Relaxed structures from a DFT study of these cases:
- tricarbonyl(2,3-dimethylbutadiene)ruthenium adsorbed on a full inhibitor layer of aniline (bound by aniline → C6H6N* + ½ H2; 4.5 per nm²) on bare TiN(100)
- the reaction Ru(dmbd)(CO)3 → Ru(dmbd)(CO)2* + CO* (Ru(dmbd)(CO)3 = tricarbonyl(2,3-dimethylbutadiene)ruthenium) at a full inhibitor layer of aniline (bound by aniline → C6H6N* + ½ H2; 4.5 per nm²) on bare TiN(100)
- the reaction [C6H6N]* + Ru(dmbd)(CO)3 → [C6H6N]Ru(dmbd)(CO)2* + CO (Ru(dmbd)(CO)3 = tricarbonyl(2,3-dimethylbutadiene)ruthenium) at a full inhibitor layer of aniline (bound by aniline → C6H6N* + ½ H2; 4.5 per nm²) on bare TiN(100)
- the reaction Ru(dmbd)(CO)3 → Ru(CO)3* + dmbd* (Ru(dmbd)(CO)3 = tricarbonyl(2,3-dimethylbutadiene)ruthenium) at a full inhibitor layer of aniline (bound by aniline → C6H6N* + ½ H2; 4.5 per nm²) on bare TiN(100)
- tricarbonyl(2,3-dimethylbutadiene)ruthenium adsorbed on a full inhibitor layer of aniline (bound by aniline → C6H6N* + ½ H2; 4.5 per nm²), less one molecule per cell, on bare TiN(100)
- the reaction Ru(dmbd)(CO)3 → Ru(dmbd)(CO)2* + CO* (Ru(dmbd)(CO)3 = tricarbonyl(2,3-dimethylbutadiene)ruthenium) at a full inhibitor layer of aniline (bound by aniline → C6H6N* + ½ H2; 4.5 per nm²), less one molecule per cell, on bare TiN(100)
- the reaction [C6H6N]* + Ru(dmbd)(CO)3 → [C6H6N]Ru(dmbd)(CO)2* + CO (Ru(dmbd)(CO)3 = tricarbonyl(2,3-dimethylbutadiene)ruthenium) at a full inhibitor layer of aniline (bound by aniline → C6H6N* + ½ H2; 4.5 per nm²), less one molecule per cell, on bare TiN(100)

They can include metastable forms and reference structures, such as a clean host or a free molecule. Learned potentials proposed many of the starting structures, and made any amorphous part.

A slab (C57H58N88O3RuTi80), relaxed in r2SCAN+rVV10 with the first 80 atoms held:
287
Lattice="13.3585 0 0 0 13.3585 0 0 0 30" pbc="T T F"
N 0 0 6
N 6.679 0 6
Ti 4.676 0.668 6
Ti 11.355 0.668 6
N 2.672 1.336 6
N 9.351 1.336 6
Ti 0.668 2.004 6
Ti 7.347 2.004 6
N 5.343 2.672 6
N 12.023 2.672 6
Ti 3.34 3.34 6
Ti 10.019 3.34 6
N 1.336 4.008 6
N 8.015 4.008 6
Ti 6.011 4.676 6
Ti 12.691 4.676 6
N 4.008 5.343 6
N 10.687 5.343 6
Ti 2.004 6.011 6
Ti 8.683 6.011 6
N 0 6.679 6
N 6.679 6.679 6
Ti 4.676 7.347 6
Ti 11.355 7.347 6
N 2.672 8.015 6
N 9.351 8.015 6
Ti 0.668 8.683 6
Ti 7.347 8.683 6
N 5.343 9.351 6
N 12.023 9.351 6
Ti 3.34 10.019 6
Ti 10.019 10.019 6
N 1.336 10.687 6
N 8.015 10.687 6
Ti 6.011 11.355 6
Ti 12.691 11.355 6
N 4.008 12.023 6
N 10.687 12.023 6
Ti 2.004 12.691 6
Ti 8.683 12.691 6
Ti 0 0 8.112
Ti 6.679 0 8.112
N 4.676 0.668 8.112
N 11.355 0.668 8.112
Ti 2.672 1.336 8.112
Ti 9.351 1.336 8.112
N 0.668 2.004 8.112
N 7.347 2.004 8.112
Ti 5.343 2.672 8.112
Ti 12.023 2.672 8.112
N 3.34 3.34 8.112
N 10.019 3.34 8.112
Ti 1.336 4.008 8.112
Ti 8.015 4.008 8.112
N 6.011 4.676 8.112
N 12.691 4.676 8.112
Ti 4.008 5.343 8.112
Ti 10.687 5.343 8.112
N 2.004 6.011 8.112
N 8.683 6.011 8.112
Ti 0 6.679 8.112
Ti 6.679 6.679 8.112
N 4.676 7.347 8.112
N 11.355 7.347 8.112
Ti 2.672 8.015 8.112
Ti 9.351 8.015 8.112
N 0.668 8.683 8.112
N 7.347 8.683 8.112
Ti 5.343 9.351 8.112
Ti 12.023 9.351 8.112
N 3.34 10.019 8.112
N 10.019 10.019 8.112
Ti 1.336 10.687 8.112
Ti 8.015 10.687 8.112
N 6.011 11.355 8.112
N 12.691 11.355 8.112
Ti 4.008 12.023 8.112
Ti 10.687 12.023 8.112
N 2.004 12.691 8.112
N 8.683 12.691 8.112
Ti 4.7 0.65 10.223
Ti 11.38 0.651 10.221
N 2.678 1.329 10.238
N 9.358 1.329 10.237
Ti 0.67 2.003 10.232
Ti 7.349 2.002 10.23
N 5.338 2.677 10.241
N 12.018 2.678 10.242
Ti 3.311 3.354 10.222
Ti 9.991 3.355 10.221
Ti 6.056 4.686 10.229
Ti 12.735 4.687 10.229
N 4.007 5.343 10.248
N 10.687 5.343 10.249
Ti 1.961 6.004 10.221
Ti 8.64 6.005 10.221
Ti 4.699 7.33 10.221
Ti 11.378 7.33 10.222
N 2.678 8.009 10.237
N 9.357 8.009 10.237
Ti 0.67 8.682 10.23
Ti 7.35 8.682 10.231
N 5.338 9.357 10.242
N 12.017 9.357 10.241
Ti 3.312 10.035 10.222
Ti 9.991 10.033 10.222
Ti 6.056 11.366 10.231
Ti 12.736 11.366 10.23
N 4.008 12.023 10.25
N 10.687 12.022 10.248
Ti 1.961 12.684 10.222
Ti 8.64 12.683 10.222
N 6.677 0.006 10.26
N 13.357 0.007 10.259
N 1.338 4.001 10.255
N 8.018 4.001 10.254
N 6.676 6.686 10.258
N 13.356 6.686 10.258
N 1.339 10.681 10.255
N 8.018 10.681 10.256
Ti 2.663 1.342 12.226
Ti 9.346 1.342 12.222
Ti 5.351 2.662 12.224
Ti 12.031 2.664 12.225
Ti 4.001 5.345 12.238
Ti 10.68 5.345 12.238
Ti 2.663 8.021 12.224
Ti 9.341 8.02 12.225
Ti 5.352 9.342 12.224
Ti 12.031 9.343 12.223
Ti 4.002 12.025 12.24
Ti 10.681 12.025 12.238
N 4.648 0.668 12.33
N 11.325 0.669 12.325
N 0.671 2.007 12.333
N 7.351 2.005 12.33
N 3.362 3.331 12.333
N 10.04 3.331 12.336
N 6.004 4.679 12.339
N 12.684 4.68 12.341
N 2.015 6.016 12.323
N 8.694 6.016 12.323
N 4.645 7.348 12.325
N 11.324 7.348 12.326
N 0.671 8.685 12.329
N 7.35 8.685 12.332
N 3.362 10.011 12.335
N 10.041 10.011 12.333
N 6.007 11.358 12.343
N 12.685 11.359 12.34
N 2.015 12.696 12.326
N 8.696 12.695 12.326
Ti 1.37 4.004 12.534
Ti 8.047 4.001 12.532
Ti 6.649 6.669 12.521
Ti 13.33 6.669 12.52
Ti 1.37 10.682 12.534
Ti 8.05 10.681 12.535
Ti 6.655 13.349 12.525
Ti 13.329 13.349 12.523
H 2.851 1.752 14.432
H 2.868 8.433 14.438
H 9.588 8.451 14.414
N 6.6 0.183 14.498
N 13.253 0.179 14.494
H 9.461 1.714 14.465
N 1.445 4.05 14.496
N 8.109 4.051 14.49
N 6.577 6.851 14.488
N 13.268 6.864 14.487
N 1.436 10.718 14.498
N 8.124 10.712 14.502
H 5.157 4.573 14.61
H 11.858 4.585 14.611
H 5.204 11.263 14.609
H 11.824 11.272 14.581
H 0.448 0.985 14.783
H 7.146 0.996 14.78
H 1.065 4.94 14.818
H 7.727 4.946 14.796
H 0.46 7.675 14.767
H 7.132 7.657 14.773
H 1.045 11.603 14.82
H 7.735 11.594 14.835
C 2.46 2.033 15.409
C 9.131 2.055 15.445
C 2.474 8.713 15.414
C 9.169 8.697 15.388
C 5.218 5.12 15.547
C 11.917 5.132 15.548
C 5.228 11.819 15.541
C 11.887 11.802 15.527
C 1.77 3.252 15.56
C 8.455 3.285 15.57
C 5.938 6.33 15.593
C 12.636 6.342 15.594
C 1.77 9.924 15.563
C 8.455 9.901 15.555
C 5.945 13.032 15.596
C 12.614 13.008 15.592
H 3.284 0.284 16.323
H 10.019 6.946 16.278
H 3.325 6.979 16.336
H 9.989 0.347 16.406
C 2.765 1.22 16.49
C 9.476 1.29 16.549
C 2.792 7.908 16.498
C 9.478 7.868 16.456
H 10.891 3.614 16.649
H 4.161 10.314 16.622
H 10.866 10.265 16.606
H 4.196 3.6 16.65
C 4.698 4.557 16.705
C 11.393 4.571 16.704
C 11.37 11.22 16.674
C 4.661 11.272 16.683
C 6.019 0.332 16.842
C 6.048 6.976 16.84
C 12.748 6.988 16.842
C 12.726 0.276 16.851
H 13.248 1.224 16.918
H 6.546 1.279 16.908
C 1.436 3.632 16.88
C 8.157 3.716 16.882
H 6.569 7.925 16.892
H 13.271 7.936 16.894
C 8.105 10.25 16.88
C 1.431 10.302 16.881
H 0.927 4.576 17.038
H 7.649 4.666 17.016
H 0.909 11.241 17.037
H 7.576 11.182 17.051
C 9.113 8.228 17.748
C 2.42 1.613 17.778
C 9.18 1.743 17.83
C 2.444 8.3 17.786
C 4.845 5.191 17.934
C 11.536 5.208 17.932
C 8.435 9.43 17.945
C 11.525 11.832 17.913
C 4.748 11.931 17.905
C 1.763 2.829 17.959
C 8.521 2.962 17.981
C 5.517 6.411 17.986
C 12.211 6.425 17.986
C 1.77 9.508 17.963
C 5.424 13.148 17.967
C 12.196 13.051 17.989
H 2.662 0.979 18.621
H 9.353 7.577 18.579
H 2.695 7.671 18.63
H 9.462 1.158 18.694
H 4.447 4.734 18.831
H 11.128 4.756 18.829
H 11.133 11.351 18.801
H 4.287 11.501 18.786
H 12.31 0.198 18.942
H 5.48 0.335 18.902
H 5.631 6.931 18.931
H 12.324 6.946 18.931
H 8.146 9.733 18.945
H 1.493 3.157 18.957
H 8.287 3.333 18.973
H 1.496 9.836 18.96
H 9.073 12.443 19.383
H 7.299 12.095 19.501
C 8.228 12.253 20.035
O 6.108 2.359 20.405
H 5.828 11.952 20.79
C 6.777 1.57 20.898
H 10.632 11.564 21.003
H 9.935 9.952 21.092
C 8.507 11.528 21.245
O 10.578 1.501 21.517
C 9.872 10.964 21.504
C 9.536 1.037 21.633
Ru 7.819 0.215 21.755
C 6.205 12.065 21.799
C 7.435 11.429 22.18
H 10.119 10.912 22.563
H 5.435 12.121 22.56
H 7.399 9.683 23.4
C 7.575 10.757 23.512
C 7.544 0.788 23.557
H 8.56 10.889 23.956
H 6.829 11.137 24.21
O 7.369 1.103 24.645

A slab (C57H58N88O3RuTi80), relaxed in r2SCAN+rVV10 with the first 80 atoms held:
287
Lattice="13.3585 0 0 0 13.3585 0 0 0 30" pbc="T T F"
N 0 0 6
N 6.679 0 6
Ti 4.676 0.668 6
Ti 11.355 0.668 6
N 2.672 1.336 6
N 9.351 1.336 6
Ti 0.668 2.004 6
Ti 7.347 2.004 6
N 5.343 2.672 6
N 12.023 2.672 6
Ti 3.34 3.34 6
Ti 10.019 3.34 6
N 1.336 4.008 6
N 8.015 4.008 6
Ti 6.011 4.676 6
Ti 12.691 4.676 6
N 4.008 5.343 6
N 10.687 5.343 6
Ti 2.004 6.011 6
Ti 8.683 6.011 6
N 0 6.679 6
N 6.679 6.679 6
Ti 4.676 7.347 6
Ti 11.355 7.347 6
N 2.672 8.015 6
N 9.351 8.015 6
Ti 0.668 8.683 6
Ti 7.347 8.683 6
N 5.343 9.351 6
N 12.023 9.351 6
Ti 3.34 10.019 6
Ti 10.019 10.019 6
N 1.336 10.687 6
N 8.015 10.687 6
Ti 6.011 11.355 6
Ti 12.691 11.355 6
N 4.008 12.023 6
N 10.687 12.023 6
Ti 2.004 12.691 6
Ti 8.683 12.691 6
Ti 0 0 8.112
Ti 6.679 0 8.112
N 4.676 0.668 8.112
N 11.355 0.668 8.112
Ti 2.672 1.336 8.112
Ti 9.351 1.336 8.112
N 0.668 2.004 8.112
N 7.347 2.004 8.112
Ti 5.343 2.672 8.112
Ti 12.023 2.672 8.112
N 3.34 3.34 8.112
N 10.019 3.34 8.112
Ti 1.336 4.008 8.112
Ti 8.015 4.008 8.112
N 6.011 4.676 8.112
N 12.691 4.676 8.112
Ti 4.008 5.343 8.112
Ti 10.687 5.343 8.112
N 2.004 6.011 8.112
N 8.683 6.011 8.112
Ti 0 6.679 8.112
Ti 6.679 6.679 8.112
N 4.676 7.347 8.112
N 11.355 7.347 8.112
Ti 2.672 8.015 8.112
Ti 9.351 8.015 8.112
N 0.668 8.683 8.112
N 7.347 8.683 8.112
Ti 5.343 9.351 8.112
Ti 12.023 9.351 8.112
N 3.34 10.019 8.112
N 10.019 10.019 8.112
Ti 1.336 10.687 8.112
Ti 8.015 10.687 8.112
N 6.011 11.355 8.112
N 12.691 11.355 8.112
Ti 4.008 12.023 8.112
Ti 10.687 12.023 8.112
N 2.004 12.691 8.112
N 8.683 12.691 8.112
Ti 4.7 0.65 10.222
Ti 11.38 0.652 10.22
N 2.678 1.329 10.237
N 9.358 1.329 10.236
Ti 0.67 2.003 10.232
Ti 7.349 2.002 10.23
N 5.338 2.677 10.241
N 12.018 2.678 10.241
Ti 3.311 3.354 10.222
Ti 9.991 3.355 10.221
Ti 6.056 4.686 10.229
Ti 12.735 4.687 10.229
N 4.008 5.343 10.248
N 10.687 5.343 10.249
Ti 1.961 6.004 10.221
Ti 8.64 6.006 10.222
Ti 4.7 7.331 10.222
Ti 11.378 7.331 10.223
N 2.678 8.009 10.237
N 9.357 8.008 10.237
Ti 0.67 8.682 10.231
Ti 7.35 8.682 10.233
N 5.338 9.357 10.242
N 12.017 9.357 10.241
Ti 3.311 10.034 10.223
Ti 9.99 10.032 10.223
Ti 6.056 11.365 10.23
Ti 12.736 11.366 10.23
N 4.008 12.022 10.25
N 10.687 12.022 10.248
Ti 1.961 12.683 10.222
Ti 8.64 12.683 10.22
N 6.677 0.006 10.259
N 13.356 0.006 10.259
N 1.338 4.001 10.255
N 8.018 4.002 10.254
N 6.677 6.686 10.259
N 13.356 6.686 10.258
N 1.338 10.681 10.255
N 8.017 10.68 10.256
Ti 2.663 1.342 12.225
Ti 9.344 1.342 12.221
Ti 5.353 2.662 12.223
Ti 12.032 2.663 12.224
Ti 4.001 5.344 12.238
Ti 10.681 5.346 12.238
Ti 2.664 8.021 12.225
Ti 9.338 8.02 12.23
Ti 5.353 9.343 12.225
Ti 12.032 9.343 12.223
Ti 4.002 12.025 12.24
Ti 10.68 12.025 12.237
N 4.647 0.668 12.328
N 11.325 0.669 12.325
N 0.67 2.006 12.333
N 7.352 2.006 12.327
N 3.362 3.33 12.333
N 10.041 3.331 12.334
N 6.005 4.678 12.338
N 12.684 4.68 12.341
N 2.016 6.015 12.323
N 8.694 6.016 12.324
N 4.645 7.347 12.326
N 11.325 7.348 12.328
N 0.671 8.685 12.329
N 7.348 8.684 12.334
N 3.361 10.011 12.336
N 10.041 10.013 12.331
N 6.006 11.358 12.346
N 12.684 11.358 12.343
N 2.015 12.695 12.326
N 8.696 12.695 12.325
Ti 1.37 4.003 12.534
Ti 8.049 4.002 12.529
Ti 6.648 6.666 12.525
Ti 13.331 6.669 12.52
Ti 1.37 10.681 12.538
Ti 8.05 10.684 12.534
Ti 6.654 13.345 12.521
Ti 13.327 13.345 12.524
H 2.813 1.733 14.436
H 9.51 1.744 14.439
H 2.881 8.445 14.444
H 9.676 8.515 14.376
N 6.605 0.188 14.486
N 13.25 0.167 14.494
N 1.444 4.053 14.495
N 8.118 4.05 14.492
N 6.574 6.832 14.493
N 13.281 6.862 14.488
N 1.433 10.719 14.5
N 8.124 10.71 14.503
H 5.161 4.549 14.584
H 11.87 4.584 14.613
H 11.807 11.261 14.625
H 5.207 11.264 14.666
H 0.448 0.972 14.776
H 7.158 1 14.755
H 1.077 4.949 14.813
H 7.732 4.94 14.805
H 7.129 7.635 14.787
H 0.473 7.673 14.767
H 1.034 11.601 14.819
H 7.719 11.577 14.851
C 9.208 8.698 15.343
C 2.433 2.026 15.413
C 9.154 2.052 15.42
C 2.492 8.727 15.421
C 5.215 5.086 15.527
C 8.459 9.877 15.537
C 1.76 3.254 15.562
C 8.464 3.272 15.563
C 11.93 5.13 15.55
C 5.932 6.296 15.589
C 12.653 6.338 15.596
C 1.778 9.933 15.568
C 11.878 11.809 15.56
C 5.226 11.854 15.577
C 12.611 13.011 15.601
C 5.941 13.069 15.594
H 10.081 6.935 16.188
H 3.241 0.272 16.331
H 3.359 7.004 16.347
H 10.019 0.332 16.354
C 9.514 7.836 16.387
C 2.734 1.215 16.496
C 9.495 1.267 16.51
C 2.821 7.93 16.508
H 4.187 3.554 16.607
H 10.892 3.62 16.649
C 4.688 4.51 16.675
C 11.4 4.573 16.705
H 10.836 10.305 16.669
H 4.16 10.387 16.711
C 4.656 11.348 16.739
C 11.352 11.255 16.721
C 12.731 0.301 16.848
C 6.003 0.417 16.812
H 6.524 1.369 16.841
C 6.035 6.927 16.845
C 12.77 6.983 16.845
H 13.26 1.246 16.896
C 1.435 3.643 16.881
C 8.15 3.674 16.881
H 6.55 7.878 16.909
H 13.299 7.927 16.899
C 8.076 10.171 16.866
C 1.439 10.313 16.886
H 0.939 4.595 17.037
H 7.631 4.615 17.03
H 0.907 11.246 17.039
H 7.516 11.08 17.06
C 9.111 8.139 17.682
C 2.399 1.617 17.784
C 9.185 1.691 17.798
C 2.477 8.326 17.795
C 4.826 5.132 17.911
C 11.541 5.212 17.933
C 8.404 9.318 17.906
C 11.512 11.891 17.948
C 4.737 12.052 17.935
C 1.757 2.841 17.962
C 8.513 2.9 17.968
C 5.497 6.351 17.983
C 12.226 6.424 17.988
C 1.791 9.527 17.97
C 12.199 13.102 17.997
C 5.405 13.275 17.955
H 9.344 7.464 18.495
H 2.638 0.984 18.63
H 9.473 1.083 18.645
H 2.746 7.708 18.643
H 4.413 4.671 18.8
H 11.125 4.766 18.828
H 4.279 11.654 18.833
H 12.323 0.264 18.941
H 5.449 0.498 18.869
H 5.6 6.866 18.931
H 12.338 6.946 18.933
H 8.075 9.564 18.909
H 11.112 11.444 18.85
H 1.496 3.178 18.959
H 8.267 3.251 18.965
H 1.521 9.858 18.967
H 7.67 13.02 19.287
H 8.707 11.542 19.438
C 8.172 12.33 19.954
O 5.602 9.224 20.126
C 6.149 10.057 20.69
H 7.905 1.468 20.818
H 9.365 10.228 20.756
H 9.631 1.43 21.163
C 8.693 12.872 21.176
C 8.666 0.99 21.437
O 4.843 0.184 21.493
Ru 7.06 11.446 21.643
C 5.664 12.743 21.561
C 9.07 10.54 21.751
C 9.169 11.925 22.13
H 8.471 1.238 22.479
H 9.293 9.815 22.526
C 6.601 10.902 23.416
H 10.772 12.531 23.395
C 9.7 12.321 23.474
H 9.216 13.208 23.879
H 9.58 11.506 24.188
O 6.369 10.577 24.491

A slab (C51H52N87O3RuTi80), relaxed in r2SCAN+rVV10 with the first 80 atoms held:
274
Lattice="13.3585 0 0 0 13.3585 0 0 0 30" pbc="T T F"
N 0 0 6
N 6.679 0 6
Ti 4.676 0.668 6
Ti 11.355 0.668 6
N 2.672 1.336 6
N 9.351 1.336 6
Ti 0.668 2.004 6
Ti 7.347 2.004 6
N 5.343 2.672 6
N 12.023 2.672 6
Ti 3.34 3.34 6
Ti 10.019 3.34 6
N 1.336 4.008 6
N 8.015 4.008 6
Ti 6.011 4.676 6
Ti 12.691 4.676 6
N 4.008 5.343 6
N 10.687 5.343 6
Ti 2.004 6.011 6
Ti 8.683 6.011 6
N 0 6.679 6
N 6.679 6.679 6
Ti 4.676 7.347 6
Ti 11.355 7.347 6
N 2.672 8.015 6
N 9.351 8.015 6
Ti 0.668 8.683 6
Ti 7.347 8.683 6
N 5.343 9.351 6
N 12.023 9.351 6
Ti 3.34 10.019 6
Ti 10.019 10.019 6
N 1.336 10.687 6
N 8.015 10.687 6
Ti 6.011 11.355 6
Ti 12.691 11.355 6
N 4.008 12.023 6
N 10.687 12.023 6
Ti 2.004 12.691 6
Ti 8.683 12.691 6
Ti 0 0 8.112
Ti 6.679 0 8.112
N 4.676 0.668 8.112
N 11.355 0.668 8.112
Ti 2.672 1.336 8.112
Ti 9.351 1.336 8.112
N 0.668 2.004 8.112
N 7.347 2.004 8.112
Ti 5.343 2.672 8.112
Ti 12.023 2.672 8.112
N 3.34 3.34 8.112
N 10.019 3.34 8.112
Ti 1.336 4.008 8.112
Ti 8.015 4.008 8.112
N 6.011 4.676 8.112
N 12.691 4.676 8.112
Ti 4.008 5.343 8.112
Ti 10.687 5.343 8.112
N 2.004 6.011 8.112
N 8.683 6.011 8.112
Ti 0 6.679 8.112
Ti 6.679 6.679 8.112
N 4.676 7.347 8.112
N 11.355 7.347 8.112
Ti 2.672 8.015 8.112
Ti 9.351 8.015 8.112
N 0.668 8.683 8.112
N 7.347 8.683 8.112
Ti 5.343 9.351 8.112
Ti 12.023 9.351 8.112
N 3.34 10.019 8.112
N 10.019 10.019 8.112
Ti 1.336 10.687 8.112
Ti 8.015 10.687 8.112
N 6.011 11.355 8.112
N 12.691 11.355 8.112
Ti 4.008 12.023 8.112
Ti 10.687 12.023 8.112
N 2.004 12.691 8.112
N 8.683 12.691 8.112
N 0 0.004 10.241
Ti 11.35 0.646 10.241
Ti 4.697 0.656 10.216
N 2.676 1.33 10.238
N 9.353 1.331 10.242
Ti 0.678 2.031 10.222
Ti 7.355 2.003 10.242
N 5.341 2.679 10.243
N 12.018 2.673 10.244
Ti 3.315 3.352 10.222
Ti 9.998 3.354 10.223
Ti 6.056 4.688 10.229
Ti 12.728 4.685 10.228
N 4.008 5.343 10.247
N 10.686 5.344 10.247
Ti 1.958 5.999 10.219
Ti 8.64 5.998 10.218
Ti 4.699 7.332 10.217
Ti 11.378 7.332 10.22
N 2.677 8.006 10.229
N 9.357 8.012 10.239
Ti 0.671 8.684 10.224
Ti 7.349 8.682 10.225
N 5.338 9.358 10.239
N 12.014 9.35 10.242
Ti 3.31 10.033 10.221
Ti 9.995 10.051 10.229
Ti 12.721 11.339 10.236
Ti 6.051 11.372 10.233
N 4.012 12.021 10.243
Ti 1.987 12.671 10.224
Ti 8.651 12.68 10.231
N 6.678 0.009 10.262
N 1.338 4.007 10.255
N 8.018 3.999 10.258
N 6.677 6.686 10.256
N 13.354 6.685 10.256
N 1.336 10.681 10.257
N 8.016 10.683 10.255
N 10.688 12.022 10.253
Ti 9.355 1.342 12.232
Ti 2.668 1.351 12.226
Ti 5.349 2.668 12.226
Ti 12.037 2.66 12.234
Ti 4 5.346 12.235
Ti 10.682 5.344 12.237
Ti 2.662 8.017 12.214
Ti 9.347 8.021 12.222
Ti 5.347 9.345 12.219
Ti 12.034 9.35 12.232
Ti 3.984 12.028 12.239
Ti 0.006 13.342 12.232
N 4.639 0.673 12.313
N 3.359 3.333 12.343
N 10.043 3.327 12.341
N 6.003 4.684 12.338
N 12.682 4.678 12.344
N 2.016 6.02 12.315
N 8.696 6.018 12.316
N 4.646 7.347 12.32
N 11.326 7.346 12.331
N 0.673 8.678 12.306
N 7.351 8.688 12.314
N 3.355 10.011 12.338
N 10.032 10.007 12.335
N 6.002 11.36 12.339
Ti 10.686 12.023 12.3
N 8.685 12.703 12.325
N 11.359 0.672 12.369
N 0.667 1.993 12.354
N 7.347 2.012 12.356
N 12.696 11.349 12.368
N 2.005 12.695 12.357
Ti 1.361 3.997 12.527
Ti 8.047 4.009 12.531
Ti 6.654 6.683 12.499
Ti 13.327 6.671 12.5
Ti 1.365 10.657 12.547
Ti 8.035 10.679 12.522
Ti 6.64 13.346 12.521
H 3.007 8.288 14.329
N 6.468 0.16 14.497
H 2.615 1.7 14.522
N 1.43 4.114 14.492
N 8.141 4.174 14.494
N 13.311 6.887 14.471
N 6.638 6.959 14.468
H 9.608 8.535 14.484
N 1.43 10.531 14.528
N 8.053 10.729 14.485
H 5.283 4.663 14.62
H 11.589 4.822 14.625
H 5.222 11.145 14.599
O 10.661 12.048 14.588
H 11.827 1.371 14.723
H 8.955 1.619 14.66
H 7.905 5.138 14.727
H 0.593 7.633 14.737
H 7.153 7.8 14.719
H 6.906 1.033 14.785
H 1.057 5.024 14.763
H 7.612 11.6 14.777
H 0.882 11.277 14.941
H 0.025 12.997 14.935
C 2.637 8.545 15.319
H 12.838 2.674 15.386
C 2.458 2.154 15.498
C 9.239 8.844 15.461
C 1.91 9.733 15.536
C 5.225 11.692 15.536
C 12.133 1.878 15.645
C 8.709 2.091 15.61
C 1.841 3.414 15.592
C 8.289 3.432 15.631
C 5.354 5.204 15.558
C 11.758 5.356 15.558
C 6.05 6.428 15.591
C 12.65 6.443 15.589
C 8.471 10.02 15.576
C 5.838 12.96 15.588
C 10.976 12.088 15.703
C 0.116 13.102 16.019
H 11.252 2.33 16.085
H 3.512 6.779 16.138
H 10.173 7.192 16.433
C 2.999 7.704 16.361
H 1.109 12.861 16.381
H 3.335 0.488 16.501
C 12.791 0.894 16.554
C 2.868 1.457 16.62
C 9.603 8.1 16.57
H 4.348 10.079 16.625
H 9.085 0.301 16.706
H 4.382 3.668 16.677
H 10.468 4.077 16.674
C 4.87 4.632 16.723
C 11.163 4.9 16.724
C 4.75 11.081 16.687
C 5.852 0.261 16.835
C 8.812 1.346 16.775
C 12.894 7.045 16.84
C 6.185 7.074 16.836
H 6.249 1.266 16.893
C 1.637 3.929 16.892
C 8.034 3.999 16.901
H 0.203 7.896 16.882
H 6.698 8.029 16.88
C 1.68 10.068 16.888
C 8.149 10.443 16.885
H 1.154 4.895 17
H 7.752 5.043 16.957
H 7.576 11.355 17.015
H 1.165 10.993 17.102
Ru 11.877 12.38 17.338
C 2.718 8.043 17.678
C 9.242 8.514 17.847
C 2.679 1.99 17.891
C 5.031 5.27 17.95
C 2.078 9.252 17.929
C 4.827 11.722 17.92
C 12.753 0.974 17.974
C 8.535 1.917 18.011
C 2.05 3.228 18.011
C 11.435 5.487 17.953
C 5.689 6.497 17.992
C 12.311 6.567 17.999
C 8.526 9.699 17.992
C 12.205 10.6 17.982
C 5.374 13.001 17.978
C 8.153 3.256 18.058
H 11.125 2.381 18.205
H 0.995 12.895 18.382
H 3.003 7.379 18.482
O 12.342 9.624 18.559
C 10.417 12.476 18.575
C 12.042 2.068 18.7
H 9.531 7.927 18.709
C 0.017 13.251 18.686
H 3.007 1.444 18.766
H 12.702 2.939 18.752
H 4.469 11.226 18.814
H 5.426 0.174 18.923
H 8.592 1.328 18.915
H 4.654 4.809 18.854
H 10.959 5.113 18.852
H 5.817 7.017 18.935
H 12.532 7.056 18.94
H 1.864 9.556 18.948
H 1.887 3.661 18.993
H 7.935 3.729 19.01
H 8.247 10.051 18.979
O 9.581 12.523 19.355
H 11.802 1.761 19.719
H 13.214 13.23 19.759
